Relaxed structures: F-43m NbFeSb(110) on Fd-3m Y2Ti2O7(110)

3 cells of NbFeSb(110) on 1 of Y2Ti2O7(110), with [1-1-2] along [1-10]; the film is strained by −1.5% and −1.5% in the plane and +1.3% along its normal. The learned potential PET-MAD placed the film on the substrate, for up to three pairs of terminations. DFT then relaxed up to 6 Å on each side of the interface, with the rest of the substrate held and the rest of the film rigid, and the same atoms of each slab alone.

The interface (33 Fe, 33 Nb, 84 O, 33 Sb, 24 Ti and 24 Y atoms), relaxed in r2SCAN+rVV10:
231
Lattice="7.1271 0 0 0 10.0793 0 0 0 60.48" pbc="T T F"
O 2 2.576 7.626
O 5.124 2.575 7.622
Y 7.125 4.025 7.943
Ti 3.562 3.559 7.979
O 2.16 5.068 8.16
O 4.972 5.071 8.16
O 0.002 5.932 9.246
O 0 9.928 9.517
O 3.562 0.152 9.567
Y 1.793 1.359 9.6
Y 5.333 1.358 9.6
O 7.126 2.785 9.639
Ti 5.257 6.149 9.65
O 3.564 7.019 9.558
O 3.563 3.017 9.694
Ti 1.869 6.147 9.651
O 1.45 7.645 10.911
O 5.677 7.645 10.912
O 2 5.03 11.082
O 5.125 5.031 11.081
Y 3.565 8.757 11.1
Ti 0 8.946 11.081
Y 0.001 3.649 11.597
Ti 3.565 3.728 11.555
O 1.444 0.04 11.712
O 5.68 0.04 11.709
O 2.118 2.55 11.757
O 5.01 2.55 11.757
O 3.562 7.64 13.095
O 3.566 0.519 13.221
Ti 1.795 1.181 13.19
Ti 5.347 1.183 13.191
O 0 2.076 13.203
O 3.563 4.652 13.152
O 7.125 5.097 13.21
Y 5.402 6.449 13.157
Y 1.722 6.451 13.155
O 7.126 8.039 13.158
O 1.461 0 14.636
O 5.666 0 14.636
O 2.103 2.52 14.636
O 5.024 2.52 14.636
Y 0 3.78 14.956
Ti 3.564 3.78 14.956
Ti 0 8.819 14.956
Y 3.564 8.819 14.956
O 2.103 5.04 15.277
O 5.024 5.04 15.277
O 1.461 7.559 15.277
O 5.666 7.559 15.277
O 3.564 0 16.738
Y 1.782 1.26 16.738
Y 5.345 1.26 16.738
O 0 2.52 16.738
O 3.564 2.974 16.738
O 0 5.494 16.738
Ti 1.782 6.3 16.738
Ti 5.345 6.3 16.738
O 3.564 7.106 16.738
O 0 9.625 16.738
O 2.103 5.04 18.199
O 5.024 5.04 18.199
O 1.461 7.559 18.199
O 5.666 7.559 18.199
Y 0 3.78 18.52
Ti 3.564 3.78 18.52
Ti 0 8.819 18.52
Y 3.564 8.819 18.52
O 1.461 0 18.841
O 5.666 0 18.841
O 2.103 2.52 18.841
O 5.024 2.52 18.841
O 3.564 0.454 20.302
Ti 1.782 1.26 20.302
Ti 5.345 1.26 20.302
O 0 2.066 20.302
O 3.564 4.586 20.302
O 0 5.04 20.302
Y 1.782 6.3 20.302
Y 5.345 6.3 20.302
O 3.564 7.559 20.302
O 0 8.013 20.302
O 1.461 0 21.763
O 5.666 0 21.763
O 2.103 2.52 21.763
O 5.024 2.52 21.763
Y 0 3.78 22.084
Ti 3.564 3.78 22.084
Ti 0 8.819 22.084
Y 3.564 8.819 22.084
O 2.103 5.04 22.404
O 5.024 5.04 22.404
O 1.461 7.559 22.404
O 5.666 7.559 22.404
O 3.534 0.043 23.827
Y 1.795 1.361 23.819
O 0.001 5.527 23.834
Ti 1.775 6.236 23.843
Ti 5.362 6.237 23.835
O 3.569 7.096 23.824
Y 5.26 1.404 23.89
O 7.113 2.579 23.914
O 3.533 2.992 23.867
O 0.045 9.661 23.905
O 2.13 5.08 25.318
O 5.014 5.076 25.329
O 1.461 7.587 25.28
O 5.69 7.573 25.276
Y 3.578 8.658 25.436
Ti 0.001 8.743 25.574
Y 7.089 3.745 25.867
Ti 3.567 3.921 25.919
O 5.515 10.078 25.906
O 4.997 2.588 26.029
O 2.045 2.611 26.107
O 1.544 10.057 26.086
Ti 5.375 1.125 27.335
Ti 1.645 1.25 27.365
O 0.02 5.17 27.431
Y 1.786 6.376 27.43
Y 5.375 6.362 27.414
O 3.608 7.75 27.355
O 0.004 8.032 27.371
O 7.049 2.01 27.462
O 3.578 4.838 27.505
O 3.507 1.005 27.773
O 5.653 9.951 28.683
Y 3.446 9.188 28.983
O 1.313 0.264 29.13
Ti 0.004 8.722 29.163
O 1.662 7.702 29.315
O 5.656 7.379 29.506
Fe 1.226 7.953 31.249
Nb 1.347 0.449 31.288
Sb 1.371 5.293 31.331
Sb 6.04 1.994 31.384
Nb 6.064 6.963 31.392
Fe 3.635 1.2 31.623
Nb 3.675 3.677 31.569
Fe 6.035 4.543 31.577
Sb 3.618 8.78 31.809
Nb 0.095 3.693 33.537
Sb 0.142 8.733 33.491
Fe 0.107 1.179 33.58
Sb 2.464 1.991 33.642
Fe 2.506 4.513 33.573
Sb 4.88 5.377 33.627
Nb 2.446 6.974 33.601
Nb 4.924 0.381 33.653
Fe 4.893 7.864 33.657
Nb 1.3 0.307 35.702
Fe 3.686 1.175 35.729
Sb 6.094 2.015 35.727
Nb 3.694 3.677 35.725
Fe 6.047 4.528 35.717
Sb 1.306 5.328 35.716
Nb 6.076 7.057 35.706
Fe 1.3 7.874 35.668
Sb 3.691 8.713 35.718
Nb 4.876 0.32 37.828
Fe 0.118 1.164 37.829
Sb 2.511 1.993 37.83
Nb 0.125 3.68 37.828
Fe 2.494 4.524 37.829
Sb 4.887 5.353 37.83
Nb 2.501 7.04 37.828
Fe 4.87 7.883 37.829
Sb 0.135 8.712 37.83
Nb 1.313 0.32 39.946
Fe 3.682 1.164 39.947
Sb 6.074 1.993 39.947
Nb 3.688 3.68 39.946
Fe 6.057 4.524 39.947
Sb 1.323 5.353 39.947
Nb 6.064 7.04 39.946
Fe 1.306 7.883 39.947
Sb 3.699 8.712 39.947
Nb 4.876 0.32 42.063
Fe 0.118 1.164 42.064
Sb 2.511 1.993 42.065
Nb 0.125 3.68 42.063
Fe 2.494 4.524 42.064
Sb 4.887 5.353 42.065
Nb 2.501 7.04 42.063
Fe 4.87 7.883 42.064
Sb 0.135 8.712 42.065
Nb 1.313 0.32 44.181
Fe 3.682 1.164 44.182
Sb 6.074 1.993 44.182
Nb 3.688 3.68 44.181
Fe 6.057 4.524 44.182
Sb 1.323 5.353 44.182
Nb 6.064 7.04 44.181
Fe 1.306 7.883 44.182
Sb 3.699 8.712 44.182
Nb 4.876 0.32 46.298
Fe 0.118 1.164 46.299
Sb 2.511 1.993 46.3
Nb 0.125 3.68 46.298
Fe 2.494 4.524 46.299
Sb 4.887 5.353 46.3
Nb 2.501 7.04 46.298
Fe 4.87 7.883 46.299
Sb 0.135 8.712 46.3
Nb 1.323 0.314 48.387
Fe 3.691 1.155 48.38
Sb 6.083 1.985 48.445
Nb 3.698 3.674 48.387
Fe 6.067 4.515 48.38
Sb 1.331 5.345 48.445
Nb 6.074 7.034 48.387
Fe 1.315 7.875 48.38
Sb 3.707 8.704 48.445
Fe 0.155 1.136 50.535
Sb 2.51 1.992 50.467
Fe 2.531 4.496 50.535
Sb 4.885 5.352 50.467
Fe 4.907 7.855 50.535
Sb 0.134 8.711 50.467
Nb 4.884 0.315 50.604
Nb 0.132 3.674 50.604
Nb 2.508 7.034 50.604
Nb 1.358 0.287 52.538
Fe 3.678 1.163 52.475
Nb 3.733 3.647 52.538
Fe 6.054 4.523 52.475
Nb 6.109 7.007 52.538
Fe 1.303 7.883 52.475
Sb 6.134 1.944 52.831
Sb 1.382 5.304 52.831
Sb 3.758 8.664 52.831

The strained slab of F-43m NbFeSb(110) alone (33 Fe, 33 Nb and 33 Sb atoms), relaxed in r2SCAN+rVV10:
99
Lattice="7.1271 0 0 0 10.0793 0 0 0 34.56" pbc="T T F"
Sb 6.057 1.948 6.505
Sb 1.305 5.308 6.505
Sb 3.681 8.668 6.505
Nb 1.249 0.314 6.83
Nb 3.625 3.674 6.83
Nb 6.001 7.034 6.83
Fe 3.586 1.177 6.857
Fe 5.962 4.536 6.857
Fe 1.21 7.896 6.857
Nb 4.753 0.347 8.737
Nb 0.002 3.707 8.737
Nb 2.377 7.067 8.737
Fe 0.055 1.149 8.772
Fe 2.43 4.508 8.772
Fe 4.806 7.868 8.772
Sb 2.397 2.017 8.881
Sb 4.772 5.377 8.881
Sb 0.021 8.736 8.881
Fe 3.594 1.166 10.945
Sb 5.998 1.987 10.903
Fe 5.97 4.526 10.945
Sb 1.246 5.347 10.903
Fe 1.218 7.885 10.945
Sb 3.622 8.707 10.903
Nb 1.237 0.316 10.955
Nb 3.613 3.676 10.955
Nb 5.989 7.036 10.954
Nb 4.792 0.321 13.046
Fe 0.034 1.165 13.047
Sb 2.427 1.994 13.047
Nb 0.041 3.681 13.046
Fe 2.41 4.524 13.047
Sb 4.803 5.354 13.047
Nb 2.417 7.04 13.046
Fe 4.786 7.884 13.047
Sb 0.051 8.713 13.047
Nb 1.229 0.321 15.163
Fe 3.598 1.165 15.164
Sb 5.991 1.994 15.165
Nb 3.605 3.681 15.163
Fe 5.974 4.524 15.164
Sb 1.239 5.354 15.165
Nb 5.98 7.04 15.163
Fe 1.222 7.884 15.164
Sb 3.615 8.713 15.165
Nb 4.792 0.321 17.28
Fe 0.034 1.165 17.281
Sb 2.427 1.994 17.282
Nb 0.041 3.681 17.28
Fe 2.41 4.524 17.281
Sb 4.803 5.354 17.282
Nb 2.417 7.04 17.28
Fe 4.786 7.884 17.281
Sb 0.051 8.713 17.282
Nb 1.229 0.321 19.398
Fe 3.598 1.165 19.399
Sb 5.991 1.994 19.399
Nb 3.605 3.681 19.398
Fe 5.974 4.524 19.399
Sb 1.239 5.354 19.399
Nb 5.98 7.04 19.398
Fe 1.222 7.884 19.399
Sb 3.615 8.713 19.399
Nb 4.792 0.321 21.515
Fe 0.034 1.165 21.516
Sb 2.427 1.994 21.517
Nb 0.041 3.681 21.515
Fe 2.41 4.524 21.516
Sb 4.803 5.354 21.517
Nb 2.417 7.04 21.515
Fe 4.786 7.884 21.516
Sb 0.051 8.713 21.517
Nb 1.239 0.315 23.604
Fe 3.607 1.156 23.598
Nb 3.615 3.675 23.604
Fe 5.983 4.516 23.598
Nb 5.99 7.035 23.604
Fe 1.232 7.876 23.598
Sb 5.999 1.986 23.662
Sb 1.247 5.345 23.662
Sb 3.623 8.705 23.662
Sb 2.426 1.993 25.685
Sb 4.802 5.352 25.685
Sb 0.05 8.712 25.685
Nb 4.8 0.316 25.821
Fe 0.072 1.137 25.753
Nb 0.048 3.675 25.821
Fe 2.447 4.496 25.753
Nb 2.424 7.035 25.821
Fe 4.823 7.856 25.753
Fe 3.595 1.164 27.692
Fe 5.97 4.524 27.692
Fe 1.219 7.884 27.692
Nb 1.274 0.288 27.755
Nb 3.65 3.648 27.755
Nb 6.025 7.008 27.755
Sb 6.05 1.945 28.048
Sb 1.299 5.305 28.048
Sb 3.674 8.665 28.048
